Relaxed crystal structures

Cu2HgIn2S5 (Cm), relaxed in r2SCAN+rVV10:
{"group": "Cm", "cell": {"a": 20.599, "b": 3.948, "c": 5.566, "beta": 105.35}, "sites": [["Cu", "2a", 0, 0, 0], ["Cu", "2a", 0.1903, 0, 0.1931], ["Hg", "2a", 0.4029, 0, 0.4167], ["In", "2a", 0.5948, 0, 0.605], ["In", "2a", 0.7925, 0, 0.8064], ["S", "2a", 0.0945, 0, 0.331], ["S", "2a", 0.2856, 0, 0.5242], ["S", "2a", 0.4996, 0, 0.7942], ["S", "2a", 0.6939, 0, 0.982], ["S", "2a", 0.9014, 0, 0.1218]]}

NaPtCu (Imma), relaxed in r2SCAN+rVV10:
{"group": "Imma", "cell": {"a": 5.025, "b": 5.336, "c": 7.17}, "sites": [["Na", "4e", 0, 0.25, 0.6287], ["Pt", "4a", 0, 0, 0], ["Cu", "4c", 0.25, 0.25, 0.25]]}

PtCu2 (I41/amd), relaxed in r2SCAN+rVV10:
{"group": "I4_1/amd", "origin": 2, "cell": {"a": 3.687, "c": 22.391}, "sites": [["Pt", "8e", 0, 0.25, 0.2944], ["Cu", "8e", 0, 0.25, 0.1246], ["Cu", "8e", 0, 0.25, 0.7931]]}

IrCuAl2 (Cmme), relaxed in r2SCAN+rVV10:
{"group": "Cmme", "cell": {"a": 5.06, "b": 8.037, "c": 5.192}, "sites": [["Ir", "4g", 0, 0.25, 0.3194], ["Cu", "4a", 0.25, 0, 0], ["Al", "4b", 0.25, 0, 0.5], ["Al", "4g", 0, 0.25, 0.8278]]}

NaPtCu (P4/nmm), relaxed in r2SCAN+rVV10:
{"group": "P4/nmm", "origin": 2, "cell": {"a": 3.898, "c": 7.001}, "sites": [["Cu", "2a", 0.75, 0.25, 0], ["Pt", "2c", 0.25, 0.25, 0.2222], ["Na", "2c", 0.25, 0.25, 0.6485]]}

NaCuAu (P4/nmm), relaxed in r2SCAN+rVV10:
{"group": "P4/nmm", "origin": 2, "cell": {"a": 3.869, "c": 7.509}, "sites": [["Cu", "2a", 0.75, 0.25, 0], ["Au", "2c", 0.25, 0.25, 0.2252], ["Na", "2c", 0.25, 0.25, 0.641]]}

NaCuAu (Imma), relaxed in r2SCAN+rVV10:
{"group": "Imma", "cell": {"a": 5.073, "b": 5.521, "c": 7.333}, "sites": [["Na", "4e", 0, 0.25, 0.6261], ["Au", "4a", 0, 0, 0], ["Cu", "4c", 0.25, 0.25, 0.25]]}
